Relaxed structures: Fm-3m Rh(111) on P21/m ZrTe3(001)

11 cells of Rh(111) on 3 of ZrTe3(001), with [2-31] along [1-10]; the film is strained by +2.4% and +0.4% in the plane and −0.5% along its normal. The learned potential PET-MAD placed the film on the substrate, for up to three pairs of terminations. DFT then relaxed up to 6 Å on each side of the interface, with the rest of the substrate held and the rest of the film rigid, and the same atoms of each slab alone.

The interface (Rh66Te36Zr12), relaxed in r2SCAN+rVV10:
114
Lattice="3.9717 5.9159 0 -7.9433 5.9159 0 0 0 43.2" pbc="T T F"
Te -2.98 3.787 6.716
Te 0.992 3.787 6.716
Te -6.947 6.913 6.666
Te -2.975 6.913 6.666
Te 0.996 6.913 6.666
Te -2.98 9.703 6.716
Zr -0.992 2.375 8.383
Zr -4.963 8.291 8.383
Zr -0.992 8.291 8.383
Te -4.964 5.337 9.528
Te -0.992 5.337 9.528
Te 2.979 5.337 9.528
Te -2.979 2.366 10.586
Te 0.993 2.366 10.586
Te -2.979 8.283 10.586
Zr -6.95 5.329 11.723
Zr -2.979 5.329 11.723
Zr 0.993 5.329 11.723
Te -4.965 3.914 13.389
Te -0.993 3.914 13.389
Te -4.965 9.83 13.389
Te -0.993 0.789 13.462
Te -4.965 6.705 13.462
Te -0.993 6.705 13.462
Te -2.979 2.373 16.764
Te 0.993 2.372 16.764
Te -2.979 5.163 16.837
Te 0.993 5.163 16.837
Te -2.979 8.288 16.764
Te -2.979 11.079 16.837
Zr -4.965 3.748 18.503
Zr -0.993 3.748 18.503
Zr -4.965 9.664 18.503
Te -0.987 0.787 19.639
Te -0.996 6.694 19.649
Te -4.964 6.714 19.653
Te -2.968 3.739 20.704
Te 0.996 3.734 20.717
Te -2.992 9.655 20.71
Zr 1.003 6.639 21.802
Zr -6.958 6.738 21.818
Zr -2.985 6.701 21.84
Te -4.967 5.212 23.439
Te -0.973 8.165 23.412
Te -1.068 2.289 23.456
Te -0.982 5.218 23.535
Te 3.037 5.18 23.477
Te -4.986 8.174 23.564
Rh -2.846 5.327 25.702
Rh -5.431 6.419 25.705
Rh -0.699 6.944 25.689
Rh -3.241 8.028 25.714
Rh -1.085 9.636 25.707
Rh 0.013 1.584 25.76
Rh -2.487 2.642 25.773
Rh -0.316 4.259 25.845
Rh 1.827 5.862 25.763
Rh -3.6 10.723 25.773
Rh 2.138 3.194 25.857
Rh -0.964 2.801 27.93
Rh -3.488 3.883 27.885
Rh -6.006 4.961 27.901
Rh -1.339 5.522 27.906
Rh 3.377 6.039 27.922
Rh -3.851 6.571 27.891
Rh 0.838 7.113 27.905
Rh -6.373 7.638 27.923
Rh -1.692 8.196 27.879
Rh -4.195 9.258 27.922
Rh 1.22 4.44 27.954
Rh -1.56 1.361 30.072
Rh 0.598 2.989 30.073
Rh -1.925 4.053 30.066
Rh 2.783 4.588 30.08
Rh -4.438 5.132 30.062
Rh 0.232 5.686 30.07
Rh -6.971 6.21 30.063
Rh -2.281 6.746 30.057
Rh -4.798 7.817 30.071
Rh -0.119 8.37 30.058
Rh -2.635 9.435 30.066
Rh 0.004 1.531 32.239
Rh -2.523 2.607 32.239
Rh -0.357 4.22 32.239
Rh -2.884 5.296 32.239
Rh 1.81 5.833 32.239
Rh -5.412 6.371 32.239
Rh -0.718 6.909 32.239
Rh -3.245 7.985 32.239
Rh -5.773 9.06 32.239
Rh -1.079 9.598 32.239
Rh -3.606 10.674 32.239
Rh -0.958 2.779 34.391
Rh -3.486 3.854 34.391
Rh 1.208 4.392 34.391
Rh -6.013 4.93 34.391
Rh -1.319 5.468 34.391
Rh 3.374 6.006 34.391
Rh -3.847 6.543 34.391
Rh 0.847 7.081 34.391
Rh -6.374 7.619 34.391
Rh -1.68 8.157 34.391
Rh -4.208 9.232 34.391
Rh -1.564 1.333 36.507
Rh 0.602 2.946 36.507
Rh -1.925 4.022 36.507
Rh 2.768 4.56 36.507
Rh -4.453 5.098 36.507
Rh 0.241 5.635 36.507
Rh -6.98 6.173 36.507
Rh -2.286 6.711 36.507
Rh -4.814 7.787 36.507
Rh -0.12 8.325 36.507
Rh -2.648 9.4 36.507

The strained slab of Fm-3m Rh(111) alone (Rh66), relaxed in r2SCAN+rVV10:
66
Lattice="3.9717 5.9159 0 -7.9433 5.9159 0 0 0 24" pbc="T T F"
Rh 0.013 1.558 6.651
Rh -2.515 2.634 6.651
Rh -0.348 4.247 6.651
Rh -2.876 5.323 6.651
Rh 1.818 5.861 6.651
Rh -5.404 6.399 6.651
Rh -0.71 6.937 6.651
Rh -3.237 8.012 6.651
Rh -5.765 9.088 6.651
Rh -1.071 9.625 6.651
Rh -3.598 10.701 6.651
Rh -0.958 2.814 8.764
Rh -3.486 3.89 8.764
Rh 1.208 4.428 8.764
Rh -6.013 4.966 8.764
Rh -1.319 5.503 8.764
Rh 3.374 6.041 8.764
Rh -3.847 6.579 8.764
Rh 0.847 7.117 8.764
Rh -6.374 7.655 8.764
Rh -1.68 8.193 8.764
Rh -4.208 9.268 8.764
Rh -1.557 1.369 10.921
Rh 0.609 2.982 10.921
Rh -1.919 4.058 10.921
Rh 2.775 4.596 10.921
Rh -4.446 5.134 10.921
Rh 0.248 5.672 10.921
Rh -6.973 6.209 10.921
Rh -2.28 6.747 10.921
Rh -4.807 7.823 10.921
Rh -0.113 8.361 10.921
Rh -2.641 9.436 10.921
Rh 0.004 1.53 13.094
Rh -2.524 2.605 13.094
Rh -0.357 4.219 13.094
Rh -2.885 5.294 13.094
Rh 1.809 5.832 13.094
Rh -5.412 6.37 13.094
Rh -0.718 6.908 13.094
Rh -3.246 7.983 13.094
Rh -5.773 9.059 13.094
Rh -1.08 9.597 13.094
Rh -3.607 10.672 13.094
Rh -0.959 2.777 15.246
Rh -3.486 3.853 15.246
Rh 1.207 4.391 15.246
Rh -6.014 4.929 15.246
Rh -1.32 5.466 15.246
Rh 3.374 6.004 15.246
Rh -3.847 6.542 15.246
Rh 0.846 7.08 15.246
Rh -6.375 7.618 15.246
Rh -1.681 8.155 15.246
Rh -4.208 9.231 15.246
Rh -1.565 1.332 17.362
Rh 0.601 2.945 17.362
Rh -1.926 4.021 17.362
Rh 2.768 4.558 17.362
Rh -4.453 5.096 17.362
Rh 0.24 5.634 17.362
Rh -6.981 6.172 17.362
Rh -2.287 6.71 17.362
Rh -4.815 7.785 17.362
Rh -0.121 8.323 17.362
Rh -2.648 9.399 17.362
